Relaxed structures: R32 Ga7Te10(01-12) on F-43m InP(110)

1 cell of Ga7Te10(01-12) on 6 of InP(110), with [01-1-1] along [1-1-1]; the film is strained by +0.2% and −0.3% in the plane and +0.1% along its normal. The learned potential PET-MAD placed the film on the substrate, for up to three pairs of terminations. DFT then relaxed up to 6 Å on each side of the interface, with the rest of the substrate held and the rest of the film rigid, and the same atoms of each slab alone.

The interface (56 Ga, 66 In, 66 P and 80 Te atoms), relaxed in r2SCAN+rVV10:
268
Lattice="8.3241 5.886 0 -8.3241 11.772 0 0 0 64.8" pbc="T T F"
P -2.083 4.235 6.836
P 2.079 4.235 6.836
P -6.245 10.121 6.836
P -2.083 10.121 6.836
P 2.079 10.121 6.836
P -2.083 16.007 6.836
In -0.003 5.468 7.497
In 4.159 5.468 7.497
In -4.165 11.354 7.497
In -0.003 11.354 7.497
In 4.16 11.354 7.497
In -0.003 17.24 7.497
In 2.084 2.93 9.057
In -2.079 8.816 9.057
In 2.084 8.816 9.057
In 6.246 8.816 9.057
In -2.079 14.702 9.057
In 2.084 14.702 9.057
P 0.002 1.466 9.157
P -4.16 7.352 9.157
P 0.002 7.352 9.157
P 4.164 7.352 9.157
P -4.16 13.238 9.157
P 0.002 13.238 9.157
P -2.08 4.383 11.191
P 2.082 4.383 11.191
P -6.242 10.269 11.191
P -2.08 10.269 11.191
P 2.082 10.269 11.191
P -2.08 16.155 11.191
In 0.002 5.865 11.251
In 4.164 5.865 11.251
In -4.16 11.752 11.251
In 0.002 11.752 11.251
In 4.164 11.752 11.251
In 0.002 17.638 11.251
P 0 1.472 13.297
In -2.081 2.943 13.297
In 2.081 2.943 13.297
P -4.162 7.358 13.297
P 0 7.358 13.297
P 4.162 7.358 13.297
In -6.243 8.829 13.297
In -2.081 8.829 13.297
In 2.081 8.829 13.297
P -4.162 13.244 13.297
P 0 13.244 13.297
In -2.081 14.715 13.297
In 0 0 15.378
P -2.081 4.415 15.378
P 2.081 4.415 15.378
P 6.243 4.414 15.378
In -4.162 5.886 15.378
In 0 5.886 15.378
In 4.162 5.886 15.378
P -6.243 10.301 15.378
P -2.081 10.301 15.378
P 2.081 10.301 15.378
In -4.162 11.772 15.378
In 0 11.772 15.378
P 0 1.472 17.459
In -2.081 2.943 17.459
In 2.081 2.943 17.459
P -4.162 7.358 17.459
P 0 7.358 17.459
P 4.162 7.358 17.459
In -6.243 8.829 17.459
In -2.081 8.829 17.459
In 2.081 8.829 17.459
P -4.162 13.244 17.459
P 0 13.244 17.459
In -2.081 14.715 17.459
In 0 0 19.54
P -2.081 4.415 19.54
P 2.081 4.415 19.54
P 6.243 4.414 19.54
In -4.162 5.886 19.54
In 0 5.886 19.54
In 4.162 5.886 19.54
P -6.243 10.301 19.54
P -2.081 10.301 19.54
P 2.081 10.301 19.54
In -4.162 11.772 19.54
In 0 11.772 19.54
P 0 1.472 21.621
In -2.081 2.943 21.621
In 2.081 2.943 21.621
P -4.162 7.358 21.621
P 0 7.358 21.621
P 4.162 7.358 21.621
In -6.243 8.829 21.621
In -2.081 8.829 21.621
In 2.081 8.829 21.621
P -4.162 13.244 21.621
P 0 13.244 21.621
In -2.081 14.715 21.621
P 6.199 4.504 23.612
In -4.18 11.669 23.607
In 0.012 0.02 23.742
P 2.03 4.395 23.703
In 4.083 5.905 23.712
P 2.124 10.233 23.741
P -2.01 10.351 23.655
In 0.109 11.763 23.651
In 4.171 11.754 23.7
P -2.068 4.378 23.779
In -0.022 5.933 23.761
P -6.272 10.25 23.783
In -2.227 14.592 25.455
P -4.053 7.562 25.637
P 0.002 13.432 25.604
P -4.266 13.134 25.652
In 2.018 2.893 25.77
P 4.171 7.357 25.837
In -1.921 8.939 25.763
In -2.049 2.922 25.918
P -0.023 7.252 25.933
In 2.019 8.734 25.865
P -0.031 1.333 25.953
In -6.182 8.922 26.025
In -0.243 11.695 27.346
P 2.12 10.801 27.366
In -3.879 5.993 27.553
In 4.189 5.672 27.715
In -3.94 11.744 27.744
P -2.204 15.778 27.666
P 1.945 4.427 27.777
P -2.027 10.114 28.027
P -2.009 4.356 28.057
In -0.152 17.451 28.124
P -6.13 10.372 28.327
In -0.072 6.372 28.582
Te -3.088 14.183 29.397
Ga 2.675 3.282 29.642
Ga 2.176 11.159 29.678
Ga 5.608 9.097 29.992
Te 5.952 6.467 30.147
Te 2.995 8.777 30.215
Te -4.18 7.078 30.263
Te -0.065 12.154 30.417
Ga -5.458 9.395 30.477
Te 2.05 5.43 31.105
Te 1.452 1.542 31.34
Te -3.555 11.111 31.399
Te -0.39 8.233 32.023
Te -1.894 4.348 32.256
Ga 4.367 5.483 32.309
Ga 0.671 3.792 32.602
Ga 2.025 8.873 32.657
Ga 0.763 12.781 32.766
Te 1.295 15.326 32.773
Ga -4.676 13.066 32.883
Ga -1.939 9.912 33.186
Te -3.003 15.044 33.276
Te 2.725 11.223 33.673
Te 3.544 7.277 34.117
Ga 5.79 8.642 34.32
Te 7.328 6.471 34.363
Te -1.108 12.061 34.523
Te -3.421 8.37 34.772
Te 1.35 4.288 35.015
Ga -5.723 9.655 35.245
Te -5.08 12.249 35.406
Ga 0.981 1.83 35.641
Ga 0.971 10.781 35.626
Te -2.881 4.4 36.261
Te 0.574 8.332 36.25
Ga 6.599 5.782 36.874
Ga -1.866 8.779 36.875
Te -1.203 14.968 37.112
Ga 1.456 14.698 37.265
Te 4.159 6.244 37.503
Te 1.892 12.101 37.735
Te -2.354 11.145 38.009
Te 0.102 1.388 38.125
Ga -1.388 3.582 38.205
Te 0.605 5.289 38.7
Te -2.827 7.28 38.864
Te -4.624 14.066 39.249
Ga -0.062 11.227 39.339
Te -6.161 10.089 39.513
Ga -2.184 14.837 39.591
Ga 4.799 6.74 39.935
Ga -3.57 9.655 39.857
Ga -0.539 7.176 40.195
Te 5.244 9.333 40.27
Ga 2.131 3.964 40.443
Te 1.021 9.207 40.533
Te 6.8 5.252 40.93
Te -0.791 13.118 41.084
Ga 1.473 14.436 41.586
Te 3.045 12.298 41.663
Te 2.975 6.098 41.768
Te 0.655 2.423 42.045
Te -2.898 10.113 42.288
Ga -1.647 3.708 42.518
Te -1.005 6.302 42.679
Ga 5.047 4.834 42.899
Ga -3.268 7.655 42.914
Te -7.129 10.225 43.533
Te -3.675 14.157 43.523
Ga 2.21 2.832 44.148
Ga 2.351 11.607 44.146
Te 2.872 9.021 44.385
Ga 5.532 8.751 44.538
Te -0.089 12.069 44.776
Te 5.967 6.154 45.008
Te 1.721 5.198 45.281
Te -4.147 7.213 45.398
Ga -5.636 9.407 45.477
Te -3.644 11.114 45.973
Te 1.249 1.333 46.137
Te -0.549 8.119 46.522
Ga 4.014 5.28 46.612
Te -2.085 4.142 46.786
Ga 1.892 8.89 46.864
Ga 0.506 3.708 47.13
Ga 0.551 12.565 47.207
Ga -4.787 13.001 47.468
Te 0.996 15.158 47.543
Ga -2.117 9.789 47.716
Te -3.227 15.032 47.806
Te 2.551 11.077 48.202
Te 3.285 7.171 48.357
Te 7.121 6.351 48.936
Ga 5.548 8.489 48.859
Te -1.274 11.923 49.041
Te -3.594 8.248 49.318
Te 1.177 4.166 49.561
Ga -5.895 9.533 49.791
Te -5.253 12.127 49.952
Ga 0.808 1.708 50.187
Ga 0.799 10.659 50.172
Te 0.401 8.21 50.796
Te 5.271 10.164 50.806
Ga 6.427 5.66 51.419
Ga -2.039 8.657 51.421
Te -1.376 14.846 51.657
Ga 1.283 14.576 51.811
Te 3.986 6.122 52.049
Te 1.719 11.979 52.281
Te -2.527 11.023 52.554
Te -0.039 1.241 52.666
Ga -1.565 3.391 52.71
Te 0.44 5.08 53.258
Te -3 7.145 53.39
Ga -0.239 11.138 53.906
Te -6.388 9.899 54.063
Ga -2.193 14.836 54.201
Ga -3.822 9.541 54.333
Te -4.646 13.933 54.374
Ga 4.632 6.456 54.55
Ga -0.642 7.09 54.631
Te 4.978 9.161 54.721
Te 0.879 9.106 55.054
Ga 1.909 3.911 55.188
Te 6.711 5.199 55.553
Te -0.951 12.984 55.671
Ga -1.391 3.75 56.33
Ga 1.336 14.223 56.251
Te 2.823 6.014 56.405
Te 2.756 12.031 56.513
Te 0.585 2.279 56.78
Te -3.132 9.932 56.797
Ga -3.469 7.419 56.911
Ga 4.603 3.602 57.112
Te -1.15 6.216 57.175
Te -7.094 10.12 57.978

The strained slab of R32 Ga7Te10(01-12) alone (56 Ga and 80 Te atoms), relaxed in r2SCAN+rVV10:
136
Lattice="8.3241 5.886 0 -8.3241 11.772 0 0 0 43.2" pbc="T T F"
Te -3.538 14.151 6.966
Te 3.012 9.206 8.244
Ga 2.908 2.96 8.302
Te 6.078 6.211 8.523
Te -3.804 7.487 8.582
Te 0.133 12.444 8.588
Ga 2.582 11.73 8.929
Te 1.928 5.307 9.047
Ga 5.338 8.508 9.195
Te -3.359 11.355 9.756
Te 1.42 1.481 9.946
Ga -4.866 9.28 9.988
Ga 4.306 5.442 10.278
Te -0.421 8.266 10.346
Te -1.862 4.403 10.693
Ga 1.996 8.98 10.769
Ga 0.76 3.863 10.953
Ga 0.567 12.796 11.084
Ga -4.621 13.152 11.307
Te 1.241 15.374 11.314
Ga -1.898 9.99 11.576
Te -3.048 15.185 11.568
Te 2.693 11.302 11.88
Te 3.566 7.302 12.106
Ga 5.785 8.664 12.748
Te 7.335 6.516 12.763
Te -1.142 12.102 12.972
Te -3.405 8.431 13.16
Te 1.366 4.349 13.403
Ga -5.706 9.716 13.633
Te -5.064 12.31 13.794
Ga 0.997 1.891 14.029
Ga 0.987 10.842 14.014
Te -2.865 4.461 14.648
Te 0.59 8.393 14.638
Ga 6.615 5.843 15.261
Ga -1.85 8.84 15.263
Te -1.187 15.029 15.5
Ga 1.472 14.759 15.653
Te 4.175 6.305 15.891
Te 1.908 12.162 16.123
Te -2.338 11.206 16.396
Te 0.118 1.449 16.513
Ga -1.372 3.643 16.593
Te 0.621 5.35 17.088
Te -2.81 7.341 17.252
Te -4.608 14.126 17.637
Ga -0.045 11.288 17.727
Te -6.145 10.149 17.901
Ga -2.168 14.898 17.979
Ga -3.554 9.716 18.245
Ga 4.815 6.801 18.323
Ga -0.523 7.237 18.583
Te 5.261 9.394 18.658
Ga 2.147 4.025 18.831
Te 1.037 9.267 18.921
Te 6.816 5.313 19.317
Te -0.775 13.179 19.472
Ga 1.489 14.497 19.974
Te 3.061 12.358 20.051
Te 2.991 6.159 20.156
Te 0.671 2.484 20.433
Te -2.882 10.174 20.676
Ga -1.631 3.769 20.906
Te -0.989 6.363 21.067
Ga 5.063 4.895 21.287
Ga -3.252 7.716 21.302
Te -7.113 10.286 21.921
Te -3.658 14.218 21.911
Ga 2.226 2.893 22.536
Ga 2.367 11.668 22.534
Te 2.888 9.082 22.773
Ga 5.548 8.812 22.926
Te -0.073 12.129 23.164
Te 5.984 6.215 23.396
Te 1.737 5.259 23.669
Te -4.131 7.274 23.786
Ga -5.62 9.467 23.865
Te -3.628 11.175 24.361
Te 1.265 1.394 24.525
Te -0.533 8.179 24.91
Ga 4.03 5.341 25
Te -2.069 4.202 25.174
Ga 1.908 8.951 25.251
Ga 0.522 3.768 25.517
Ga 0.567 12.626 25.595
Ga -4.771 13.062 25.856
Te 1.012 15.219 25.931
Ga -2.101 9.85 26.104
Te -3.211 15.092 26.194
Te 2.567 11.138 26.59
Te 3.301 7.232 26.745
Ga 5.564 8.55 27.247
Te 7.137 6.411 27.324
Te -1.258 11.984 27.429
Te -3.578 8.309 27.706
Te 1.193 4.226 27.948
Ga -5.879 9.593 28.178
Te -5.237 12.188 28.34
Ga 0.824 1.769 28.574
Ga 0.815 10.72 28.56
Te -3.037 4.338 29.194
Te 0.417 8.27 29.183
Ga 6.443 5.721 29.807
Ga -2.023 8.718 29.808
Te -1.36 14.907 30.045
Ga 1.299 14.637 30.199
Te 4.002 6.182 30.437
Te 1.735 12.04 30.669
Te -2.511 11.084 30.942
Te -0.023 1.302 31.054
Ga -1.549 3.452 31.098
Te 0.456 5.141 31.646
Te -2.984 7.206 31.778
Ga -0.223 11.199 32.294
Te -6.372 9.959 32.451
Ga -2.177 14.896 32.589
Ga -3.805 9.601 32.721
Te -4.63 13.994 32.762
Ga 4.648 6.517 32.938
Ga -0.626 7.151 33.019
Te 4.994 9.221 33.109
Te 0.895 9.167 33.442
Ga 1.925 3.972 33.576
Te 6.727 5.26 33.941
Te -0.935 13.045 34.059
Ga 1.352 14.284 34.639
Ga -1.375 3.811 34.718
Te 2.839 6.075 34.793
Te 2.772 12.091 34.901
Te 0.601 2.34 35.168
Te -3.116 9.993 35.185
Ga -3.453 7.48 35.299
Ga 4.619 3.663 35.5
Te -1.134 6.277 35.563
Te -7.078 10.181 36.366
